Relaxed crystal structures

CoGa (P213), relaxed in PBEsol:
{"group": "P2_13", "cell": {"a": 4.57}, "sites": [["Co", "4a", 0.1074, 0.1074, 0.1074], ["Ga", "4a", 0.4068, 0.4068, 0.4068]]}
